Relaxed surfaces of Hf7B12AgBi (P3m1)

Miller indices refer to the conventional cell with roughly a = 3.2 Å, c = 28.6 Å. A slab's termination, or an adsorbate's site, needn't be the most stable one. Unless it was free, the lattice is the bulk crystal's, which may come from another functional.

A (0001) slab (1 Ag, 12 B, 1 Bi and 7 Hf atoms), relaxed in r2SCAN with the first 13 atoms held:
21
Lattice="3.1577 0 0 -1.5788 2.7346 0 0 0 40.5767" pbc="T T F"
Hf 0 0 13.467
B 1.579 0.912 15.198
B 0 1.823 15.199
Hf 0 0 16.935
B 1.579 0.912 18.669
B 0 1.823 18.669
Hf 0 0 20.402
B 1.579 0.912 22.134
B 0 1.823 22.134
Hf 0 0 23.864
B 1.579 0.912 25.604
B 0 1.823 25.602
Hf 0 0 27.34
Bi 0 1.823 7.495
Hf 0 0 10.048
B 1.579 0.912 11.724
B 0 1.823 11.732
B 1.579 0.912 29.086
B 0 1.823 29.079
Hf 0 0 30.776
Ag 0 1.823 33.065

A (01-14) slab (4 Ag, 48 B, 4 Bi and 28 Hf atoms), relaxed in r2SCAN with the first 35 atoms held:
84
Lattice="3.1577 0 0 0 30.6029 0 0 0 27.8014" pbc="T T F"
B 0 24.44 12.219
B 1.579 1.292 12.294
B 0 8.758 12.365
Hf 0 18.969 12.361
Hf 1.579 26.389 12.45
Hf 0 3.234 12.527
Hf 1.579 10.649 12.617
Ag 0 13.141 12.639
B 1.579 20.874 12.608
B 0 28.333 12.681
B 1.579 5.183 12.757
B 0 21.193 13.462
B 1.579 28.659 13.533
B 0 5.51 13.608
Hf 1.579 23.149 13.689
Hf 0 0.001 13.765
Hf 1.579 7.457 13.839
B 0 25.092 13.922
B 1.579 1.944 13.997
B 0 9.402 14.071
Bi 1.579 16.925 14.119
B 0 2.269 14.848
B 1.579 25.418 14.773
B 1.579 9.736 14.919
Hf 1.579 19.946 14.915
Hf 0 27.366 15.004
Hf 1.579 4.211 15.081
Hf 0 11.627 15.171
Ag 1.579 14.119 15.193
B 0 21.852 15.162
B 1.579 29.311 15.235
B 0 6.161 15.311
B 1.579 22.171 16.016
B 0 29.636 16.087
B 1.579 6.488 16.162
B 1.579 19.161 7.79
B 0 19.329 8.269
Hf 1.579 21.34 8.615
Hf 0 28.745 8.757
B 0 23.132 8.937
B 1.579 30.503 8.998
B 1.579 23.526 9.622
B 0 0.332 9.676
Hf 1.579 18.054 9.789
Hf 0 25.402 9.945
Hf 1.579 2.275 9.997
B 0 19.952 10.032
B 1.579 27.365 10.131
B 0 4.09 10.287
B 1.579 20.249 10.893
B 1.579 4.545 10.969
Bi 0 15.772 10.994
B 0 27.701 10.967
Hf 0 22.187 11.187
Hf 0 6.505 11.321
Hf 1.579 29.613 11.258
B 0 0.973 11.44
B 1.579 24.128 11.383
B 1.579 8.348 11.621
Hf 0 24.145 16.193
Hf 1.579 1.024 16.344
Hf 0 8.439 16.357
B 1.579 26.021 16.535
B 0 2.969 16.602
B 1.579 10.351 16.647
Bi 0 18.038 17.011
B 0 26.43 17.223
B 1.579 3.385 17.319
B 0 10.699 17.486
Hf 0 21.019 17.468
Hf 1.579 28.216 17.533
Hf 0 5.184 17.615
Hf 1.579 12.59 17.671
Ag 0 15.076 17.765
B 1.579 7.137 17.943
B 0 30.248 17.881
B 1.579 30.424 18.348
B 0 7.579 18.621
Hf 1.579 9.38 18.923
B 0 11.332 19.219
Bi 1.579 19.653 19.742
B 1.579 11.821 19.901
Ag 1.579 15.988 20.094
Hf 0 13.482 20.259

A (10-15) slab (5 Ag, 60 B, 5 Bi and 35 Hf atoms), relaxed in r2SCAN with the first 63 atoms held:
105
Lattice="3.1577 0 0 1.5788 31.6835 0 0 0 30.6319" pbc="T T F"
Ag 3.158 9.861 11.695
B 3.158 1.546 11.759
Hf 3.158 31.267 11.831
B 1.579 29.312 11.906
B 1.579 21.482 12.202
Hf 3.158 6.982 12.338
B 1.579 17.566 12.35
Hf 3.158 19.527 12.277
B 1.579 5.068 12.434
B 3.158 28.919 12.728
Hf 1.579 26.963 12.803
B 3.158 25.006 12.878
Bi 3.158 12.571 12.992
B 3.158 17.166 13.169
Hf 1.579 2.719 13.331
B 3.158 4.683 13.26
Hf 1.579 15.254 13.264
B 3.158 0.758 13.403
B 1.579 24.613 13.7
B 1.579 20.696 13.847
Hf 3.158 22.656 13.774
B 1.579 0.366 14.226
Ag 1.579 8.681 14.162
Hf 1.579 30.087 14.298
B 3.158 28.132 14.373
Hf 1.579 18.347 14.744
B 3.158 20.302 14.669
Hf 1.579 5.801 14.805
B 3.158 16.386 14.817
B 3.158 3.888 14.901
B 1.579 27.739 15.195
B 1.579 23.826 15.345
Hf 3.158 25.783 15.27
Bi 1.579 11.391 15.458
B 1.579 15.986 15.636
B 1.579 3.503 15.727
Hf 3.158 14.073 15.731
Hf 3.158 1.538 15.797
B 3.158 31.261 15.87
Hf 1.579 21.476 16.241
B 3.158 23.433 16.167
B 3.158 19.516 16.314
Ag 3.158 7.5 16.629
B 1.579 30.869 16.693
B 1.579 26.952 16.84
Hf 3.158 28.906 16.764
B 1.579 19.122 17.136
Hf 3.158 17.167 17.211
Hf 3.158 4.621 17.272
B 1.579 15.206 17.283
B 1.579 2.708 17.368
Hf 1.579 24.603 17.737
B 3.158 26.559 17.662
B 3.158 22.646 17.811
Bi 3.158 10.211 17.925
B 3.158 14.806 18.102
B 3.158 2.323 18.194
Hf 1.579 12.893 18.198
Hf 1.579 0.358 18.264
B 1.579 30.081 18.337
B 1.579 22.253 18.634
Hf 3.158 20.296 18.708
B 1.579 18.336 18.781
B 1.579 7.243 7.839
B 3.158 7 8.272
Hf 1.579 4.946 8.422
B 3.158 3.141 8.59
B 1.579 2.685 9.243
Hf 3.158 0.727 9.373
B 3.158 30.599 9.531
Hf 1.579 8.11 9.944
B 3.158 6.198 9.959
B 1.579 30.098 10.184
Hf 3.158 28.132 10.352
B 1.579 26.297 10.496
B 1.579 5.817 10.786
B 1.579 1.914 10.93
Hf 3.158 3.882 10.908
B 3.158 25.791 11.141
Hf 1.579 23.813 11.329
B 3.158 21.981 11.5
Ag 1.579 6.511 18.962
B 3.158 29.604 19.046
Hf 1.579 27.75 19.211
B 3.158 25.776 19.401
Hf 1.579 15.993 19.626
B 3.158 17.952 19.611
Hf 1.579 3.518 19.65
B 3.158 14.034 19.764
B 1.579 25.27 20.046
Hf 3.158 23.428 20.188
B 1.579 21.463 20.36
B 1.579 13.636 20.577
Hf 3.158 11.704 20.702
B 3.158 20.956 21.01
Ag 3.158 5.454 21.128
Hf 1.579 19.139 21.161
Bi 1.579 8.984 21.272
B 3.158 17.168 21.298
B 1.579 16.676 21.949
Hf 3.158 14.878 22.122
B 1.579 12.942 22.237
B 3.158 12.483 22.911
Hf 1.579 10.952 23.598
Bi 3.158 9.438 25.737

A (01-13) slab (4 Ag, 48 B, 4 Bi and 28 Hf atoms), relaxed in r2SCAN with the first 38 atoms held:
84
Lattice="3.1577 0 0 -1.5788 29.7354 0 0 0 28.2163" pbc="T T F"
B 0 27.818 11.719
B 1.579 24.232 11.8
Hf 1.579 10.708 11.888
Hf 0 0.001 12.116
Ag 0 13.189 12.124
Hf 0 19.019 12.347
B 0 5.503 12.434
B 1.579 1.917 12.515
B 0 24.483 12.676
Hf 1.579 7.424 12.831
B 1.579 20.896 12.757
Hf 1.579 26.404 13.073
B 0 9.341 13.229
B 0 2.168 13.391
B 0 28.321 13.471
B 0 21.141 13.635
Hf 1.579 4.083 13.79
Bi 1.579 16.832 13.924
Hf 1.579 23.07 14.03
B 1.579 9.601 14.103
B 0 6.005 14.186
B 1.579 28.573 14.347
B 0 24.986 14.428
Hf 0 11.463 14.516
Hf 1.579 0.755 14.745
Ag 1.579 13.944 14.753
Hf 1.579 19.774 14.976
B 0 2.671 15.143
B 1.579 6.258 15.062
B 1.579 25.237 15.305
B 0 21.651 15.386
Hf 0 8.178 15.459
Hf 0 27.158 15.701
B 1.579 10.095 15.857
B 1.579 2.923 16.02
B 1.579 29.076 16.099
B 1.579 21.895 16.264
Hf 0 4.837 16.418
B 1.579 19.588 7.813
B 0 19.715 8.305
Hf 1.579 21.691 8.816
B 0 23.451 9.285
Hf 0 29.067 9.586
Hf 1.579 18.316 9.716
B 0 1.076 9.961
B 1.579 23.787 10.001
B 0 20.192 10.111
Hf 0 25.63 10.49
B 1.579 1.453 10.676
Bi 0 15.933 10.706
B 1.579 27.57 10.845
B 1.579 8.688 10.899
B 1.579 20.417 10.994
Hf 0 3.364 11.195
B 0 8.832 11.404
Hf 0 22.323 11.451
B 1.579 5.142 11.658
Hf 0 23.848 16.61
B 0 10.36 16.705
B 1.579 6.731 16.832
Bi 0 17.702 16.901
B 0 29.31 16.988
B 1.579 25.688 17.11
Hf 1.579 12.2 17.169
Hf 0 1.551 17.405
Ag 0 14.682 17.359
Hf 0 20.63 17.614
B 0 6.994 17.696
B 1.579 3.459 17.831
B 0 26.029 17.832
Hf 1.579 8.934 18.034
Hf 1.579 27.786 18.297
B 0 10.8 18.485
B 0 3.812 18.576
B 1.579 0.043 18.82
Hf 1.579 5.585 19.03
B 0 0.182 19.299
B 1.579 11.052 19.348
B 0 7.495 19.516
Hf 0 12.886 19.728
Ag 1.579 15.385 19.744
Bi 1.579 19.076 19.763
B 1.579 7.864 20.223
Hf 0 9.607 20.615

A (10-14) slab (4 Ag, 48 B, 4 Bi and 28 Hf atoms), relaxed in r2SCAN with the first 36 atoms held:
84
Lattice="3.1577 0 0 0 30.6029 0 0 0 27.9358" pbc="T T F"
Ag 1.579 11.512 11.644
B 0 19.245 11.676
B 1.579 3.229 12.378
Hf 1.579 8.694 12.518
B 1.579 18.912 12.524
B 0 26.378 12.454
Hf 0 1.279 12.608
Bi 1.579 14.318 12.718
Hf 1.579 24.434 12.685
B 0 6.795 12.767
Hf 0 17.014 12.774
B 1.579 29.94 12.841
B 0 22.486 12.916
B 1.579 6.478 13.622
B 0 29.614 13.692
B 1.579 22.159 13.767
Hf 0 4.525 13.85
Hf 1.579 27.671 13.924
Hf 0 20.217 14
B 1.579 2.577 14.081
Ag 0 10.535 14.198
B 1.579 18.268 14.23
B 0 25.727 14.156
B 0 2.252 14.932
B 1.579 25.401 15.008
Hf 0 7.717 15.072
B 0 17.935 15.078
Hf 1.579 0.302 15.162
Hf 0 23.456 15.239
B 1.579 5.818 15.321
Bi 0 13.341 15.272
Hf 1.579 16.037 15.328
B 0 28.963 15.395
B 1.579 21.508 15.47
B 0 5.5 16.176
B 1.579 28.637 16.246
Hf 0 3.11 7.604
B 1.579 1.365 7.85
B 0 8.58 7.997
B 0 0.932 8.527
B 1.579 8.387 8.475
Hf 0 6.404 8.788
Hf 1.579 29.602 8.847
B 1.579 4.47 8.99
B 0 27.791 9.144
B 0 4.152 9.825
B 1.579 27.342 9.821
Hf 0 9.633 10.014
Hf 1.579 2.24 10.112
B 1.579 7.743 10.218
Hf 0 25.387 10.15
B 0 0.285 10.285
B 1.579 23.578 10.443
B 0 7.419 11.061
B 0 23.125 11.128
B 1.579 30.558 11.124
Hf 1.579 5.478 11.314
Hf 0 28.644 11.404
Hf 1.579 21.149 11.472
B 0 3.548 11.55
B 1.579 26.697 11.593
B 0 21.191 16.328
Hf 1.579 3.605 16.356
Hf 1.579 19.234 16.511
Hf 0 26.753 16.461
B 0 1.631 16.708
Ag 1.579 9.663 16.67
B 0 17.307 16.812
B 1.579 24.759 16.783
B 1.579 1.429 17.184
Hf 1.579 6.827 17.537
B 0 24.306 17.473
B 1.579 16.971 17.656
Hf 1.579 22.512 17.779
Hf 0 15.069 17.914
B 0 20.552 18.08
Bi 1.579 12.318 18.345
B 1.579 20.119 18.766
Ag 0 8.824 19.002
Hf 0 18.329 19.08
B 1.579 16.405 19.393
B 0 15.972 20.098
Hf 1.579 14.397 20.693
Bi 0 11.884 21.519

A (01-12) slab (4 Ag, 48 B, 4 Bi and 28 Hf atoms), relaxed in r2SCAN with the first 36 atoms held:
84
Lattice="3.1577 0 0 0 29.0998 0 0 0 27.2861" pbc="T T F"
Ag 0 13.135 11.545
Hf 0 22.289 11.65
B 1.579 27.569 11.567
Hf 1.579 7.329 11.728
B 0 2.044 11.812
B 1.579 24.161 12.22
B 0 9.202 12.298
Hf 0 18.921 12.294
Hf 1.579 3.915 12.382
B 0 27.741 12.463
B 1.579 20.753 12.872
Hf 1.579 0.515 13.032
B 0 5.793 12.95
B 0 24.332 13.115
B 1.579 9.382 13.192
B 0 2.387 13.602
Bi 1.579 16.6 13.667
Hf 1.579 26.21 13.684
B 1.579 5.966 13.845
Hf 0 11.199 13.772
B 0 20.917 13.769
Ag 1.579 13.649 14.231
Hf 1.579 22.803 14.336
B 0 28.083 14.253
Hf 0 7.843 14.414
B 1.579 2.558 14.497
B 0 24.675 14.906
B 1.579 9.716 14.984
Hf 1.579 19.435 14.98
Hf 0 4.429 15.068
B 1.579 28.255 15.149
B 1.579 6.307 15.636
B 0 21.267 15.558
Hf 0 1.029 15.718
B 1.579 24.846 15.801
B 0 9.896 15.877
B 1.579 19.851 7.835
Hf 1.579 28.647 7.765
B 0 1.244 8.321
B 0 19.947 8.34
Hf 1.579 25.257 8.41
B 0 27.077 8.897
Hf 1.579 21.83 9.012
B 1.579 1.55 9.056
B 0 23.701 9.53
Hf 1.579 18.427 9.607
Hf 0 3.414 9.721
B 1.579 27.258 9.775
B 1.579 8.831 9.95
B 0 20.259 10.17
B 1.579 5.145 10.333
Bi 0 15.973 10.368
B 1.579 23.857 10.418
Hf 0 29.083 10.395
B 0 8.907 10.453
B 1.579 1.886 10.914
Hf 0 25.718 11.005
B 0 5.428 11.109
B 1.579 20.417 11.066
Hf 1.579 10.75 11.166
B 1.579 2.92 16.34
B 1.579 21.42 16.434
Hf 0 26.69 16.373
B 0 6.463 16.531
Hf 1.579 11.688 16.49
Bi 0 17.197 16.704
Ag 0 14.144 16.887
Hf 0 23.27 16.953
B 1.579 28.619 17.01
B 0 3.2 17.117
Hf 1.579 8.362 17.05
B 0 28.695 17.535
Hf 1.579 4.929 17.725
B 0 10.176 17.678
Hf 0 20.027 17.678
B 1.579 25.114 17.668
B 0 25.239 18.178
B 0 6.792 18.387
B 1.579 10.348 18.56
B 1.579 7.091 19.128
Hf 0 12.145 19.1
Ag 1.579 14.628 19.333
Hf 0 8.786 19.685
Bi 1.579 18.316 19.709

A (10-12) slab (4 Ag, 48 B, 4 Bi and 28 Hf atoms), relaxed in r2SCAN with the first 40 atoms held:
84
Lattice="3.1577 0 0 0 29.0998 0 0 0 28.0207" pbc="T T F"
B 1.579 0.502 11.568
Hf 0 5.787 11.651
Hf 1.579 20.747 11.729
B 0 26.027 11.812
B 1.579 3.909 12.22
Hf 0 9.143 12.293
B 0 18.869 12.298
Hf 1.579 24.154 12.381
B 0 0.331 12.463
B 1.579 7.317 12.872
B 0 22.277 12.95
Hf 1.579 27.559 13.033
B 0 3.739 13.115
B 1.579 18.69 13.192
Ag 1.579 11.25 13.624
B 0 25.685 13.602
Hf 1.579 1.859 13.683
B 0 7.155 13.769
Hf 0 16.865 13.771
B 1.579 22.105 13.845
Bi 1.579 14.201 14.189
Hf 1.579 5.273 14.337
B 0 29.088 14.254
Hf 0 20.233 14.415
B 1.579 25.513 14.498
B 0 3.395 14.905
Hf 1.579 8.629 14.979
B 1.579 18.355 14.984
Hf 0 23.64 15.067
B 1.579 28.917 15.149
B 0 6.803 15.558
B 1.579 21.763 15.636
Hf 0 27.045 15.719
B 1.579 3.225 15.801
B 0 18.176 15.878
Ag 0 10.736 16.31
B 1.579 25.171 16.288
Hf 0 1.345 16.369
B 1.579 6.641 16.455
Hf 1.579 16.351 16.457
B 1.579 8.288 7.879
B 0 8.163 8.358
Hf 1.579 6.206 8.996
B 0 4.474 9.617
Hf 1.579 9.66 9.699
Hf 0 24.619 9.787
B 1.579 19.262 9.96
B 0 7.802 10.186
B 1.579 22.915 10.332
B 1.579 4.207 10.365
Hf 0 28.04 10.448
B 0 19.171 10.459
Bi 0 14.775 10.889
B 1.579 26.202 10.922
Hf 0 2.411 11.028
Ag 0 11.802 11.046
B 1.579 7.636 11.079
Hf 1.579 17.308 11.134
B 0 22.638 11.106
B 0 21.574 16.513
Hf 0 4.737 16.981
Hf 1.579 19.688 17.04
B 1.579 28.621 16.962
B 0 24.983 17.185
Bi 0 13.677 17.29
B 1.579 2.949 17.635
Hf 0 8.139 17.588
B 0 17.865 17.665
Hf 1.579 23.048 17.762
B 0 28.459 17.855
B 0 21.203 18.349
B 0 2.684 18.387
Hf 1.579 26.579 18.408
B 1.579 17.7 18.527
Ag 1.579 10.34 18.776
Hf 1.579 0.988 19.023
B 0 24.623 19.036
B 1.579 20.938 19.115
Hf 0 16.009 19.275
B 1.579 24.543 19.548
Hf 0 19.253 19.682
B 0 28.175 19.718
B 1.579 28.064 20.213
Bi 1.579 13.629 20.444

A (10-13) slab (4 Ag, 48 B, 4 Bi and 28 Hf atoms), relaxed in r2SCAN with the first 44 atoms held:
84
Lattice="3.1577 0 0 1.5788 29.7354 0 0 0 28.7767" pbc="T T F"
B 1.579 29.388 11.719
B 1.579 3.239 11.8
Hf 1.579 16.756 11.886
Bi 3.158 14.065 12.062
Hf 3.158 27.473 12.117
Hf 3.158 8.445 12.346
B 3.158 21.968 12.434
B 1.579 25.555 12.515
B 3.158 2.988 12.676
B 1.579 6.574 12.757
Hf 1.579 20.052 12.832
Hf 1.579 1.065 13.072
B 3.158 18.13 13.229
B 3.158 25.303 13.391
B 1.579 28.886 13.471
B 3.158 6.331 13.636
Hf 1.579 23.386 13.789
Ag 1.579 10.423 13.862
Hf 1.579 4.406 14.031
B 1.579 17.871 14.103
B 3.158 21.465 14.186
B 3.158 28.634 14.347
B 3.158 2.484 14.428
Hf 3.158 16.002 14.515
Bi 1.579 13.311 14.691
Hf 1.579 26.718 14.746
Hf 1.579 7.69 14.974
B 1.579 21.213 15.062
B 3.158 24.801 15.144
B 1.579 2.234 15.305
B 3.158 5.82 15.386
Hf 3.158 19.298 15.461
Hf 3.158 0.31 15.701
B 1.579 17.376 15.857
B 1.579 24.549 16.02
B 3.158 28.131 16.1
B 1.579 5.577 16.264
Hf 3.158 22.632 16.418
Ag 3.158 9.668 16.49
Hf 3.158 3.651 16.66
B 3.158 17.117 16.732
B 1.579 20.711 16.815
B 1.579 27.879 16.976
B 1.579 1.73 17.057
B 1.579 7.967 7.871
B 3.158 7.8 8.341
Hf 1.579 5.798 8.82
B 3.158 4.037 9.286
Hf 1.579 9.174 9.802
B 1.579 3.696 10
B 3.158 7.285 10.133
Hf 3.158 1.786 10.474
B 1.579 0.001 10.946
B 1.579 18.784 10.908
B 1.579 7.044 11.006
Ag 3.158 11.163 11.347
Hf 3.158 24.044 11.266
B 3.158 18.629 11.405
Hf 3.158 5.156 11.454
B 1.579 22.31 11.657
Hf 1.579 15.258 17.206
Hf 3.158 25.962 17.325
Hf 3.158 6.963 17.528
B 3.158 20.456 17.677
B 3.158 1.387 17.826
Bi 3.158 12.526 17.777
B 1.579 24.071 17.794
Hf 1.579 18.534 18.032
Hf 3.158 29.334 18.29
B 3.158 16.673 18.505
B 3.158 23.819 18.665
B 1.579 27.443 18.773
Ag 1.579 9.045 18.897
Hf 1.579 21.839 19.07
B 1.579 16.442 19.355
B 3.158 19.938 19.468
B 3.158 27.086 19.481
Hf 3.158 14.694 19.965
Hf 1.579 25.357 19.956
B 1.579 19.61 20.209
B 3.158 23.355 20.488
Hf 3.158 17.889 20.634
Bi 1.579 12.257 20.949
B 1.579 23.221 20.965

A (10-15) slab (5 Ag, 60 B, 5 Bi and 35 Hf atoms), relaxed in r2SCAN with the first 42 atoms held:
105
Lattice="3.1577 0 0 1.5788 31.6835 0 0 0 27.2683" pbc="T T F"
B 3.158 22.662 11.305
Hf 1.579 8.162 11.442
Hf 1.579 20.707 11.381
B 3.158 6.249 11.537
B 3.158 18.746 11.453
B 1.579 30.099 11.832
Hf 3.158 28.144 11.907
B 1.579 26.187 11.981
Bi 1.579 13.751 12.095
B 1.579 18.346 12.272
Hf 3.158 3.899 12.434
B 1.579 5.863 12.363
Hf 3.158 16.434 12.368
B 1.579 1.938 12.506
B 3.158 25.793 12.803
Hf 1.579 23.836 12.877
B 3.158 21.876 12.95
B 3.158 1.546 13.329
Ag 3.158 9.861 13.265
Hf 3.158 31.267 13.401
B 1.579 29.312 13.476
Hf 3.158 19.527 13.848
B 1.579 21.482 13.772
Hf 3.158 6.982 13.909
B 1.579 17.566 13.92
B 1.579 5.068 14.004
B 3.158 28.919 14.299
B 3.158 25.006 14.448
Hf 1.579 26.963 14.374
Bi 3.158 12.571 14.562
B 3.158 17.166 14.739
B 3.158 4.683 14.83
Hf 1.579 15.254 14.834
Hf 1.579 2.719 14.901
B 3.158 0.758 14.973
Hf 3.158 22.656 15.344
B 1.579 24.613 15.27
B 1.579 20.696 15.417
Ag 1.579 8.681 15.732
B 1.579 0.366 15.796
B 3.158 28.132 15.943
Hf 1.579 30.087 15.868
Hf 3.158 6.154 7.594
B 1.579 4.372 7.695
Hf 1.579 26.252 7.953
B 3.158 28.018 7.987
B 3.158 24.365 8.139
B 3.158 3.897 8.342
Hf 1.579 1.933 8.492
B 3.158 0.147 8.658
Ag 3.158 12.22 8.833
B 1.579 23.881 8.763
Hf 3.158 21.919 8.937
Hf 3.158 9.27 9.035
B 1.579 7.397 9.069
Bi 3.158 15.289 9.106
B 1.579 20.074 9.068
Hf 1.579 29.314 9.336
B 3.158 31.315 9.304
B 3.158 27.339 9.568
B 3.158 19.587 9.702
B 3.158 7.009 9.888
Hf 1.579 17.738 9.901
B 3.158 3.099 10.034
Hf 1.579 5.081 10.018
B 1.579 26.957 10.361
B 1.579 23.059 10.475
Hf 3.158 25.015 10.46
B 1.579 2.702 10.851
Ag 1.579 10.995 10.872
Hf 3.158 0.763 10.979
B 3.158 30.486 10.987
Hf 1.579 18.346 16.261
B 3.158 20.313 16.259
Hf 1.579 5.802 16.386
B 3.158 16.388 16.402
B 3.158 3.886 16.472
Hf 3.158 25.787 16.791
B 1.579 27.745 16.778
B 1.579 23.844 16.889
B 1.579 15.975 17.211
B 1.579 3.499 17.296
Hf 3.158 14.047 17.311
Hf 3.158 1.491 17.404
B 3.158 31.208 17.49
Bi 1.579 11.281 17.619
B 3.158 23.462 17.682
B 3.158 19.494 17.936
Hf 1.579 21.497 17.922
Ag 3.158 7.649 18.038
B 1.579 30.734 18.17
Hf 3.158 28.905 18.319
B 1.579 26.93 18.487
B 1.579 18.989 18.583
Hf 3.158 4.782 18.742
Hf 3.158 17.205 18.747
B 1.579 15.262 18.877
B 1.579 2.786 19.01
B 3.158 26.442 19.109
B 3.158 22.788 19.265
Hf 1.579 24.559 19.297
B 3.158 2.609 19.467
B 3.158 14.789 19.557
Hf 1.579 13.192 20.07
Bi 3.158 10.699 20.916

A (01-13) slab (4 Ag, 48 B, 4 Bi and 28 Hf atoms), relaxed in r2SCAN with the first 38 atoms held:
84
Lattice="3.1577 0 0 -1.5788 29.7354 0 0 0 28.1502" pbc="T T F"
Hf 0 4.837 11.802
Bi 0 17.586 11.936
Hf 0 23.825 12.042
B 0 10.355 12.115
B 1.579 6.759 12.198
B 1.579 25.741 12.44
B 0 29.327 12.359
Hf 1.579 12.217 12.529
Hf 0 1.51 12.757
Ag 0 14.698 12.765
Hf 0 20.528 12.988
B 0 7.012 13.074
B 1.579 3.426 13.155
B 0 25.992 13.317
B 1.579 22.405 13.398
Hf 1.579 8.932 13.471
Hf 1.579 27.913 13.713
B 0 10.85 13.869
B 0 3.677 14.032
B 1.579 0.095 14.111
B 0 22.65 14.276
Hf 1.579 5.592 14.43
Bi 1.579 18.341 14.564
B 1.579 11.11 14.743
Hf 1.579 24.579 14.67
B 0 7.514 14.827
B 0 0.346 14.988
B 0 26.495 15.069
Hf 0 12.972 15.157
Hf 1.579 2.264 15.386
Ag 1.579 15.453 15.393
Hf 1.579 21.283 15.616
B 1.579 7.767 15.703
B 0 4.18 15.784
B 1.579 26.746 15.945
B 0 23.16 16.026
Hf 0 9.687 16.1
Hf 0 28.667 16.342
Hf 0 0.066 7.605
B 1.579 1.807 7.997
B 1.579 21.005 8.498
Hf 1.579 26.488 8.55
B 0 2.181 8.704
B 0 28.344 8.88
B 0 21.15 8.981
Hf 1.579 4.103 9.187
Hf 1.579 23.109 9.455
B 0 5.883 9.641
B 1.579 28.602 9.74
B 0 25.028 9.802
Hf 1.579 0.744 10.184
B 1.579 6.28 10.358
Hf 1.579 19.774 10.408
B 0 2.687 10.515
B 1.579 25.264 10.671
B 0 21.656 10.763
Hf 0 8.199 10.879
Hf 0 27.175 11.094
B 1.579 10.008 11.338
B 1.579 2.951 11.383
B 1.579 29.074 11.514
B 1.579 21.909 11.636
B 1.579 11.569 16.525
B 1.579 4.545 16.564
B 0 0.89 16.81
B 1.579 23.399 16.884
Hf 0 6.308 17.028
Hf 0 25.29 17.232
B 1.579 1.014 17.331
B 0 11.844 17.392
B 1.579 8.24 17.543
Bi 0 19.207 17.538
Hf 1.579 13.714 17.735
B 1.579 27.197 17.775
Ag 0 16.185 18.028
B 0 8.621 18.264
Hf 0 22.122 18.253
B 0 27.371 18.267
Hf 1.579 10.399 18.713
B 0 12.325 19.174
B 1.579 12.755 19.892
Hf 0 14.383 20.385
Ag 1.579 16.887 20.421
Bi 1.579 20.665 20.441

A (10-11) slab (4 Ag, 48 B, 4 Bi and 28 Hf atoms), relaxed in r2SCAN with the first 32 atoms held:
84
Lattice="3.1577 0 0 1.5788 28.7118 0 0 0 26.5564" pbc="T T F"
Hf 1.579 28.191 11.211
B 3.158 19.471 11.293
Hf 3.158 2.926 11.541
B 3.158 22.925 11.623
Hf 3.158 6.386 11.872
B 3.158 26.379 11.954
Hf 3.158 9.788 12.197
B 1.579 19.377 12.199
B 1.579 1.117 12.284
B 1.579 22.838 12.53
B 1.579 4.569 12.614
B 1.579 8.024 12.944
Hf 3.158 17.614 12.946
B 1.579 26.292 12.861
B 3.158 1.03 13.191
Ag 1.579 12.01 13.326
Hf 3.158 21.027 13.273
B 3.158 4.484 13.521
Bi 1.579 15.001 13.612
Hf 3.158 24.48 13.603
B 3.158 7.946 13.853
Hf 3.158 27.931 13.933
B 1.579 19.21 14.015
Hf 1.579 2.666 14.263
B 1.579 22.665 14.345
Hf 1.579 6.125 14.594
B 1.579 26.119 14.676
Hf 1.579 9.527 14.92
B 3.158 19.116 14.921
B 3.158 0.856 15.006
B 3.158 4.309 15.336
B 3.158 22.577 15.253
B 1.579 8.547 7.876
Hf 3.158 24.985 8.267
B 3.158 8.467 8.381
Hf 3.158 28.443 8.583
Hf 1.579 3.145 8.911
B 1.579 19.667 8.931
B 1.579 23.358 8.974
Hf 1.579 6.632 9.196
B 1.579 26.658 9.243
B 3.158 19.624 9.433
B 3.158 1.373 9.557
Hf 1.579 10.072 9.564
B 3.158 23.149 9.762
B 3.158 4.787 9.881
B 3.158 26.549 10.138
B 3.158 8.278 10.231
Bi 3.158 15.275 10.272
Hf 1.579 17.822 10.272
B 1.579 1.285 10.466
Hf 1.579 21.351 10.523
Ag 3.158 12.321 10.713
B 1.579 4.73 10.78
Hf 1.579 24.78 10.925
B 1.579 8.189 11.131
B 3.158 26.008 15.581
B 3.158 7.79 15.662
Hf 1.579 17.376 15.726
B 1.579 0.774 15.912
Ag 3.158 11.824 15.949
Hf 1.579 20.74 15.942
B 1.579 4.253 16.245
Hf 1.579 24.146 16.339
B 1.579 7.715 16.558
Hf 1.579 27.669 16.637
B 3.158 18.997 16.747
Bi 3.158 14.796 16.776
Hf 3.158 2.45 16.985
B 3.158 22.372 17.103
Hf 3.158 5.933 17.246
Hf 3.158 9.36 17.53
B 3.158 25.814 17.463
B 1.579 18.921 17.625
B 1.579 0.605 17.788
B 1.579 22.185 17.891
B 1.579 25.781 17.987
B 1.579 4.148 18.123
B 3.158 0.557 18.319
Ag 1.579 11.68 18.449
Hf 3.158 17.315 18.543
B 3.158 4.081 18.639
Hf 3.158 20.569 18.624
Bi 1.579 15.046 19.916
